Relaxed structures: I41/amd YPO4(110) on I41/amd YVO4(110)

1 cell of YPO4(110) on 1 of YVO4(110), with [1-1-1] along [1-1-1]; the film is strained by +4.3% and +3.5% in the plane and −5.0% along its normal. The learned potential PET-MAD placed the film on the substrate, for up to three pairs of terminations. DFT then relaxed up to 6 Å on each side of the interface, with the rest of the substrate held and the rest of the film rigid, and the same atoms of each slab alone.

The interface (64 O, 8 P, 8 V and 16 Y atoms), relaxed in r2SCAN+rVV10:
96
Lattice="5.9249 0 0 -2.5927 5.3275 0 0 0 51.2" pbc="T T F"
O 4.615 1.211 6.587
O -1.274 4.115 6.578
V -1.297 2.665 7.449
Y 2.96 0.001 7.678
O 3.195 2.297 8.4
O 0.129 3.033 8.409
O 1.379 0.421 9.17
O 1.947 4.912 9.176
Y 1.666 2.664 10.034
V 0 0.001 10.087
O -0.196 1.411 11.008
O 3.533 3.914 11.002
O 2.764 1.415 11.655
O 0.569 3.912 11.657
V 2.962 0 12.587
Y -1.296 2.664 12.587
O 4.33 0.435 13.516
O -0.998 4.892 13.516
O 0.298 2.228 14.17
O 3.034 3.099 14.17
Y 0 0 15.099
V 1.666 2.664 15.099
O 1.873 1.244 16.028
O 1.459 4.084 16.028
O 4.836 1.244 16.682
O -1.504 4.084 16.682
Y 2.962 0 17.61
V -1.296 2.664 17.61
O 3.261 2.228 18.539
O 0.071 3.099 18.539
O 1.368 0.435 19.193
O 1.964 4.892 19.193
V 0 0 20.122
Y 1.666 2.664 20.122
O -0.207 1.417 21.048
O 3.539 3.91 21.047
O 2.755 1.412 21.713
O 0.577 3.915 21.713
V 2.963 0 22.646
Y -1.296 2.663 22.626
O 4.333 0.434 23.569
O -1.001 4.892 23.569
O 0.316 2.241 24.195
O 3.016 3.085 24.194
V 1.666 2.663 25.129
Y -2.592 5.327 25.172
O 1.855 1.222 26.043
O 1.478 4.104 26.043
O 4.844 1.391 26.681
O -1.511 3.934 26.681
P -1.296 2.663 27.526
Y 0.37 5.327 27.577
O 3.384 2.282 28.377
O -0.052 3.044 28.377
O 1.239 0.379 29.029
O 2.095 4.947 29.029
Y 1.666 2.663 29.858
P -2.592 5.326 29.872
O -0.201 1.282 30.716
O 3.534 4.043 30.715
O 2.762 1.282 31.325
O 0.57 4.045 31.325
Y 4.629 2.662 32.17
P 0.369 5.327 32.17
O 4.207 0.375 33.008
O -0.875 4.95 33.008
O 0.423 2.288 33.637
O 2.912 3.039 33.635
Y 0.001 0.001 34.475
P 1.668 2.662 34.475
O 1.876 1.377 35.31
O 1.463 3.946 35.314
O 4.835 1.379 35.94
O -1.502 3.947 35.94
P 4.628 2.663 36.779
Y 0.37 5.325 36.78
O 3.384 2.287 37.617
O -0.051 3.038 37.617
O 1.246 0.376 38.244
O 2.089 4.952 38.246
Y 1.667 2.665 39.084
P -2.59 5.326 39.084
O -0.195 1.279 39.931
O 3.532 4.043 39.928
O 2.766 1.278 40.548
O 0.569 4.048 40.549
P 2.963 0 41.392
Y 4.629 2.661 41.407
O 4.216 0.368 42.229
O -0.884 4.958 42.229
O 0.374 2.374 42.918
O 2.959 2.95 42.917
Y -2.592 5.327 43.611
P 1.667 2.662 43.811
O 1.687 1.347 44.596
O 1.647 3.975 44.598

The strained slab of I41/amd YPO4(110) alone (32 O, 8 P and 8 Y atoms), relaxed in r2SCAN+rVV10:
48
Lattice="5.9249 0 0 -2.5927 5.3275 0 0 0 32" pbc="T T F"
O 4.638 1.348 7.046
O -1.301 3.973 7.045
P -1.295 2.661 7.836
Y 0.37 5.324 8.009
O 3.335 2.386 8.724
O -0.002 2.938 8.726
O 1.256 0.363 9.402
O 2.078 4.96 9.403
Y 1.667 2.662 10.23
P -2.592 5.325 10.241
O -0.197 1.275 11.085
O 3.532 4.047 11.084
O 2.766 1.279 11.697
O 0.568 4.045 11.696
Y -1.295 2.66 12.544
P 0.37 5.326 12.544
O 4.208 0.374 13.382
O -0.874 4.949 13.382
O 0.424 2.287 14.01
O 2.913 3.038 14.009
Y 0.002 0 14.849
P 1.669 2.661 14.849
O 1.877 1.376 15.684
O 1.464 3.945 15.688
O 4.835 1.379 16.314
O -1.501 3.946 16.314
P -1.296 2.662 17.153
Y 0.371 5.324 17.153
O 3.384 2.285 17.991
O -0.05 3.037 17.991
O 1.247 0.374 18.618
O 2.09 4.951 18.619
Y 1.668 2.664 19.458
P -2.589 5.325 19.458
O -0.194 1.278 20.304
O 3.533 4.042 20.302
O 2.767 1.276 20.922
O 0.57 4.047 20.923
Y -1.295 2.66 21.78
P 0.371 5.326 21.766
O 4.217 0.367 22.603
O -0.883 4.957 22.603
O 0.375 2.373 23.292
O 2.96 2.949 23.291
Y -2.591 5.326 23.985
P 1.669 2.661 24.185
O 1.688 1.346 24.97
O 1.648 3.974 24.971
